Relaxed surfaces of Hf3Si4TeSb (Cmcm)

Miller indices refer to the conventional cell with roughly a = 3.7 Å, b = 49.8 Å, c = 3.7 Å. A slab's termination, or an adsorbate's site, needn't be the most stable one. Unless it was free, the lattice is the bulk crystal's, which may come from another functional.

A (010) slab (6 Hf, 2 Sb, 8 Si and 2 Te atoms), relaxed in r2SCAN with the first 10 atoms held:
18
Lattice="3.706 0 0 0 3.7225 0 0 0 37.4331" pbc="T T F"
Hf 0.926 0 12.906
Si 2.779 1.861 13.631
Si 0.926 1.861 15.191
Hf 2.779 0 15.917
Si 0.926 0 18.025
Si 2.779 1.861 18.019
Hf 0.926 1.861 20.077
Te 2.779 0 21.323
Sb 0.926 1.861 23.447
Hf 2.779 0 24.597
Te 0.926 0 7.353
Hf 2.779 1.861 8.733
Si 2.779 0 10.79
Si 0.926 1.861 10.795
Si 0.926 0 26.696
Si 2.779 1.861 26.693
Hf 0.926 1.861 28.786
Sb 2.779 0 30.072

A (171) slab (30 Hf, 10 Sb, 40 Si and 10 Te atoms), relaxed in r2SCAN:
90
Lattice="5.2527 0 0 1.2723 26.2211 0 0 0 27.2942" pbc="T T F"
Sb 4.63 7.787 7.13
Hf 4.576 22.246 7.869
Si 1.946 23.064 7.861
Te 1.995 16.286 7.98
Si 4.626 10.086 8.203
Si 3.339 19.831 8.206
Si 5.849 19.85 8.22
Te 4.622 3.741 8.346
Hf 2.003 8.521 8.274
Hf 4.611 17.519 8.661
Hf 1.995 3.027 9.039
Sb 2 13.264 9.028
Si 5.853 24.133 9.456
Si 0.668 0.708 9.569
Si 3.321 0.683 9.561
Hf 4.626 12.346 9.612
Sb 2.002 6.221 9.739
Hf 3.231 24.561 9.961
Hf 1.983 21.387 10.111
Si 0.772 9.969 10.205
Si 3.234 9.968 10.206
Hf 4.629 7.587 10.373
Si 4.64 22.071 10.412
Te 4.621 15.314 10.454
Si 3.31 18.938 10.563
Si 5.912 18.936 10.565
Hf 1.992 16.538 10.969
Hf 4.627 2.318 11.37
Te 2.003 3.515 11.767
Si 1.985 26.153 11.92
Si 4.574 26.155 11.926
Hf 2.004 11.492 12.077
Si 3.282 23.01 12.11
Sb 4.631 5.391 12.258
Hf 5.922 23.729 12.335
Sb 4.63 12.569 12.389
Si 0.665 8.99 12.47
Si 3.35 8.989 12.471
Hf 4.597 20.43 12.548
Hf 2.007 6.543 12.823
Si 1.979 21.105 12.779
Te 2.002 14.435 12.987
Si 3.292 17.99 12.951
Si 5.953 17.997 12.956
Hf 4.627 15.587 13.425
Hf 2.015 1.427 13.87
Te 4.64 2.579 14.307
Si 1.961 25.238 14.339
Si 4.622 25.245 14.343
Hf 4.635 10.471 14.472
Si 5.935 22.13 14.515
Hf 3.317 22.805 14.747
Si 0.725 8.025 14.824
Si 3.292 8.025 14.823
Sb 2.011 4.445 14.905
Sb 2.01 11.623 15.036
Hf 1.992 19.507 14.959
Hf 4.638 5.522 15.218
Si 4.632 20.225 15.184
Si 3.34 17.081 15.369
Si 5.929 17.082 15.375
Te 4.639 13.499 15.527
Hf 2.015 14.696 15.924
Hf 4.649 0.476 16.325
Si 2.003 24.299 16.729
Si 4.604 24.297 16.731
Te 2.021 1.7 16.84
Hf 2.012 9.428 16.922
Si 3.274 21.165 16.883
Si 0.617 7.045 17.09
Si 3.408 7.046 17.088
Hf 5.931 21.848 17.183
Hf 4.684 18.674 17.333
Sb 4.64 10.793 17.555
Hf 2.015 4.668 17.683
Si 3.321 16.331 17.733
Si 5.974 16.306 17.726
Si 2.062 19.103 17.838
Sb 4.642 3.751 18.266
Hf 4.647 13.987 18.255
Hf 3.303 25.716 18.634
Te 2.02 13.273 18.948
Hf 4.638 8.493 19.02
Si 2.016 6.928 19.091
Si 2.065 23.386 19.074
Si 4.575 23.405 19.088
Te 4.647 0.728 19.315
Si 5.968 20.171 19.433
Hf 3.338 20.989 19.425
Sb 2.012 9.227 20.164

A (061) slab (24 Hf, 8 Sb, 32 Si and 8 Te atoms), relaxed in r2SCAN:
72
Lattice="3.7225 0 0 1.8612 26.9566 0 0 0 27.8675" pbc="T T F"
Te 3.723 6.036 7.344
Sb 3.722 15.702 7.424
Si 3.723 24.685 7.835
Si 3.723 2.107 8.059
Si 3.722 11.518 8.077
Si 3.723 20.95 8.301
Hf 1.861 4.172 8.725
Hf 1.861 13.583 8.736
Hf 3.722 8.959 8.88
Hf 1.861 26.467 8.861
Hf 3.723 18.399 9.056
Hf 1.861 23.017 9.145
Si 1.861 1.496 9.602
Si 1.861 10.89 9.622
Si 1.861 20.291 9.821
Sb 1.861 7.07 9.923
Te 1.861 16.429 10.013
Si 3.723 24.948 10.147
Te 3.723 4.457 10.921
Sb 3.723 13.747 10.895
Si 3.723 22.763 11.091
Si 3.723 0.688 11.366
Si 3.723 10.046 11.411
Si 3.723 19.443 11.585
Hf 1.861 24.944 12.111
Hf 1.861 2.582 12.197
Hf 3.722 7.386 12.189
Hf 1.861 11.968 12.23
Hf 3.723 16.792 12.299
Hf 1.861 21.365 12.485
Si 3.722 26.89 12.995
Si 1.861 9.291 13.072
Si 1.861 18.652 13.184
Sb 1.861 5.565 13.448
Si 3.723 23.45 13.408
Te 1.861 14.879 13.458
Te 3.723 2.906 14.409
Sb 3.723 12.221 14.42
Si 3.722 21.293 14.46
Si 1.861 26.09 14.683
Si 3.722 8.495 14.796
Si 3.723 17.852 14.872
Hf 1.861 23.378 15.383
Hf 1.861 0.994 15.569
Hf 3.722 5.818 15.638
Hf 1.861 10.399 15.679
Hf 3.722 15.204 15.67
Hf 1.861 19.798 15.756
Si 3.722 25.299 16.282
Si 1.861 7.74 16.456
Si 1.861 17.097 16.501
Si 3.722 21.98 16.777
Te 1.861 13.328 16.946
Sb 1.861 4.039 16.973
Si 3.722 19.794 17.721
Te 3.722 1.356 17.854
Sb 3.723 10.716 17.944
Si 1.861 24.451 18.047
Si 3.723 6.896 18.245
Si 3.722 16.29 18.265
Hf 1.861 21.725 18.722
Hf 3.722 26.343 18.811
Hf 1.861 8.826 18.987
Hf 1.861 18.276 19.007
Hf 3.722 4.202 19.132
Hf 3.722 13.613 19.143
Si 3.722 23.792 19.567
Si 1.861 6.268 19.791
Si 1.861 15.679 19.808
Si 3.722 20.057 20.032
Sb 1.861 2.084 20.444
Te 1.861 11.75 20.523

A (170) slab (24 Hf, 8 Sb, 32 Si and 8 Te atoms), relaxed in r2SCAN:
72
Lattice="3.706 0 0 0 27.7992 0 0 0 28.2518" pbc="T T F"
Te 0.926 21.567 7.35
Si 0.926 25.544 7.865
Sb 0.926 11.944 8.015
Si 0.926 16.175 8.412
Hf 0.926 0.294 8.644
Hf 2.779 23.488 8.636
Si 0.926 3.141 8.738
Hf 0.926 18.776 9.065
Si 0.926 6.783 9.231
Hf 2.779 14.147 9.187
Si 2.779 26.207 9.396
Si 2.779 1.977 9.614
Hf 0.926 9.369 9.814
Si 2.779 16.891 9.925
Sb 2.779 20.712 10.027
Hf 2.779 4.802 10.155
Te 2.779 11.394 10.646
Si 2.779 7.527 10.725
Te 0.926 23.367 10.86
Si 0.926 27.148 11.13
Sb 0.926 14.121 11.351
Hf 0.926 2.108 11.65
Si 0.926 17.842 11.664
Si 0.926 5.061 12.098
Hf 2.779 25.308 12.053
Hf 0.926 20.535 12.301
Si 0.926 8.452 12.399
Hf 2.779 15.968 12.589
Si 2.779 0.225 12.68
Si 2.779 3.699 12.843
Hf 0.926 11.143 12.947
Si 2.779 18.685 13.286
Hf 2.779 6.581 13.419
Sb 2.779 22.428 13.459
Si 2.779 9.341 13.962
Te 2.779 13.136 13.972
Si 0.926 1.127 14.29
Te 0.926 25.131 14.279
Hf 0.926 3.887 14.832
Sb 0.926 15.839 14.793
Si 0.926 19.582 14.966
Hf 2.779 27.124 15.304
Si 0.926 6.769 15.408
Si 0.926 10.243 15.572
Hf 0.926 22.299 15.663
Si 2.779 2.015 15.853
Hf 2.779 17.732 15.951
Si 2.779 5.407 16.154
Hf 0.926 12.959 16.199
Hf 2.779 8.359 16.601
Si 2.779 20.425 16.588
Sb 2.779 24.146 16.901
Si 2.779 11.119 17.121
Te 2.779 14.9 17.392
Si 0.926 2.941 17.527
Te 0.926 26.873 17.606
Hf 0.926 5.666 18.097
Sb 0.926 17.555 18.225
Si 0.926 21.376 18.326
Hf 2.779 1.098 18.438
Si 0.926 8.49 18.638
Si 0.926 12.06 18.856
Si 2.779 3.685 19.02
Hf 0.926 24.12 19.065
Hf 2.779 19.491 19.186
Si 2.779 7.327 19.514
Hf 2.779 10.173 19.608
Hf 0.926 14.779 19.616
Si 2.779 22.092 19.839
Sb 2.779 26.323 20.236
Si 2.779 12.723 20.387
Te 2.779 16.7 20.902

A (131) slab (24 Hf, 8 Sb, 32 Si and 8 Te atoms), relaxed in r2SCAN with the first 27 atoms held:
72
Lattice="5.2527 0 0 1.2957 24.8711 0 0 0 25.1245" pbc="T T F"
Si 4.622 22.541 10.619
Sb 4.634 7.569 10.877
Hf 2.008 8.705 11.059
Si 0.7 2.008 11.315
Si 3.327 2.002 11.314
Si 3.315 19.541 11.468
Si 5.941 19.535 11.467
Hf 4.634 12.838 11.722
Sb 2.008 13.974 11.904
Te 4.634 16.071 12.241
Si 3.315 23.873 12.163
Hf 5.941 24.589 12.277
Hf 2.008 17.301 12.438
Si 0.7 10.569 12.688
Si 3.327 10.558 12.686
Hf 2.019 3.826 12.936
Te 4.646 5.056 13.134
Hf 4.634 21.409 13.097
Si 2.008 22.125 13.212
Sb 2.019 7.153 13.47
Hf 4.646 8.289 13.652
Si 0.712 1.586 13.907
Si 3.338 1.592 13.908
Si 3.327 19.119 14.06
Si 5.953 19.125 14.061
Hf 2.019 12.422 14.315
Sb 4.646 13.558 14.498
Te 4.621 5.384 7.416
Sb 2.007 8.593 7.704
Si 0.702 11.336 7.845
Si 3.315 11.337 7.844
Hf 1.992 4.355 7.962
Si 1.961 22.992 7.959
Hf 4.597 22.216 8.11
Hf 4.634 9.151 8.545
Sb 4.635 13.952 8.477
Si 0.628 2.244 8.859
Si 3.352 2.224 8.86
Si 3.307 19.959 8.993
Si 5.9 19.972 8.978
Hf 2.008 13.227 9.208
Si 5.876 24.36 9.334
Te 2.004 16.546 9.419
Hf 1.953 0.017 9.701
Hf 4.626 17.74 9.927
Si 0.691 10.955 10.234
Si 3.328 10.954 10.234
Hf 4.626 4.232 10.316
Te 2.002 5.559 10.42
Hf 1.979 21.86 10.56
Si 5.919 23.429 14.673
Hf 3.321 24.143 14.813
Te 2.023 15.571 14.944
Si 0.692 10.138 15.128
Si 3.342 10.137 15.128
Hf 4.65 16.886 15.065
Hf 4.65 3.41 15.46
Hf 2.066 21.111 15.668
Si 4.687 21.638 16.023
Te 2.018 4.763 16.051
Hf 2.016 7.901 16.135
Si 0.718 1.196 16.368
Si 3.368 1.175 16.38
Si 3.383 18.878 16.51
Si 5.936 18.9 16.516
Hf 4.645 11.871 16.752
Sb 4.643 8.217 17.109
Hf 5.971 23.786 17.202
Hf 2.029 16.758 17.412
Si 3.355 23.007 17.399
Sb 2.019 12.2 17.521
Te 4.654 15.766 17.987

A (111) slab (24 Hf, 8 Sb, 32 Si and 8 Te atoms), relaxed in r2SCAN with the first 30 atoms held:
72
Lattice="5.2527 0 0 -1.319 24.5922 0 0 0 25.028" pbc="T T F"
Hf 1.996 5.342 10.618
Te 4.622 6.586 10.685
Sb 1.996 8.707 10.798
Hf 4.622 9.856 10.859
Hf 1.996 14.035 11.083
Sb -0.63 15.184 11.144
Te 1.996 17.305 11.258
Hf -0.63 18.549 11.324
Hf 1.996 22.703 11.546
Si -0.63 23.428 11.585
Si 0.689 3.217 11.82
Si 3.315 3.223 11.82
Si 0.689 11.869 12.282
Si 3.315 11.881 12.283
Si 0.689 20.528 12.745
Si 3.315 20.534 12.745
Si 4.634 0.323 12.98
Hf 2.008 1.047 13.019
Hf 4.634 5.202 13.241
Te 2.008 6.446 13.307
Sb 4.634 8.567 13.421
Hf 2.008 9.716 13.482
Hf -0.619 13.895 13.706
Sb 2.008 15.044 13.767
Te -0.619 17.165 13.88
Hf 2.008 18.409 13.947
Hf -0.619 22.563 14.169
Si 2.008 23.288 14.208
Si 0.7 3.083 14.442
Si 3.327 3.077 14.442
Sb 4.625 9.87 7.593
Si 4.581 0.489 7.7
Te 1.992 6.503 7.706
Sb 1.995 14.023 7.704
Si 3.26 20.907 7.773
Si 0.735 20.986 7.767
Hf 1.983 1.192 7.999
Hf 4.617 5.365 8.235
Te -0.642 17.392 8.348
Hf 1.999 10.038 8.375
Hf -0.63 14.179 8.58
Si 1.939 23.281 8.61
Hf 1.982 18.792 8.764
Hf -0.689 22.916 9.005
Si 0.674 3.27 9.232
Si 3.309 3.269 9.229
Si 0.692 12.026 9.77
Si 3.305 12.027 9.769
Si 0.683 20.687 10.205
Si 3.294 20.69 10.21
Si 2.053 0.344 10.406
Hf 4.636 1.125 10.461
Si 0.698 11.748 14.765
Si 3.314 11.748 14.765
Si 0.707 20.449 15.365
Si 3.329 20.448 15.361
Hf 4.708 0.819 15.583
Hf 2.021 4.953 15.837
Si 2.081 0.385 15.935
Hf 4.631 9.601 16.026
Te 4.641 6.206 16.193
Hf 2.006 13.737 16.259
Hf -0.607 18.361 16.345
Hf 2.034 22.517 16.622
Sb 2.006 8.933 16.789
Si 3.267 2.725 16.853
Si 0.752 2.816 16.853
Te 2.016 17.314 16.888
Si -0.569 23.238 16.919
Sb -0.62 14.333 17.088
Si 0.685 11.62 17.179
Si 3.318 11.616 17.18

A (111) slab (24 Hf, 8 Sb, 32 Si and 8 Te atoms), relaxed in r2SCAN with the first 30 atoms held:
72
Lattice="5.2527 0 0 -1.319 24.5922 0 0 0 25.4897" pbc="T T F"
Si 1.996 0.463 10.82
Hf 4.622 1.188 10.858
Hf 1.996 5.342 11.08
Te 4.622 6.586 11.147
Sb 1.996 8.707 11.26
Hf 4.622 9.856 11.322
Hf 1.996 14.035 11.545
Sb -0.63 15.184 11.607
Te 1.996 17.305 11.72
Hf -0.63 18.549 11.787
Hf 1.996 22.703 12.009
Si -0.63 23.428 12.048
Si 0.689 3.217 12.282
Si 3.315 3.223 12.282
Si 0.689 11.869 12.745
Si 3.315 11.881 12.745
Si 0.689 20.528 13.208
Si 3.315 20.534 13.208
Si 4.634 0.323 13.442
Hf 2.008 1.047 13.481
Hf 4.634 5.202 13.703
Te 2.008 6.446 13.77
Sb 4.634 8.567 13.883
Hf 2.008 9.716 13.944
Hf -0.619 13.895 14.168
Sb 2.008 15.044 14.229
Te -0.619 17.165 14.343
Hf 2.008 18.409 14.409
Hf -0.619 22.563 14.631
Si 2.008 23.288 14.67
Te 1.993 5.903 7.73
Si 4.574 0.516 8.111
Si 1.999 12.503 8.233
Si 0.739 21.046 8.246
Sb 4.625 8.798 8.32
Sb 1.996 15.066 8.258
Si 3.257 20.955 8.255
Hf 1.977 1.258 8.416
Hf 4.616 5.508 8.611
Hf 2 9.951 8.776
Te -0.641 17.632 8.845
Hf -0.63 14.115 9.055
Si 1.925 23.365 9.084
Hf 1.981 18.849 9.235
Hf -0.703 22.954 9.462
Si 0.663 3.34 9.714
Si 3.302 3.342 9.704
Si 0.63 11.986 10.227
Si 3.366 11.987 10.227
Si 0.677 20.716 10.679
Si 3.295 20.716 10.687
Si 0.708 3.035 14.803
Si 3.327 3.035 14.811
Si 0.637 11.764 15.263
Si 3.374 11.765 15.263
Si 0.702 20.408 15.786
Si 3.341 20.41 15.775
Hf 4.707 0.796 16.028
Hf 2.023 4.902 16.255
Si 2.078 0.386 16.406
Hf 4.633 9.636 16.435
Te 4.644 6.119 16.644
Hf 2.004 13.8 16.713
Hf -0.613 18.243 16.879
Hf 2.027 22.493 17.074
Si 3.265 2.705 17.244
Si 0.747 2.795 17.234
Sb 2.008 8.685 17.231
Sb -0.622 14.953 17.169
Si 2.005 11.248 17.257
Si -0.57 23.235 17.378
Te 2.011 17.848 17.76
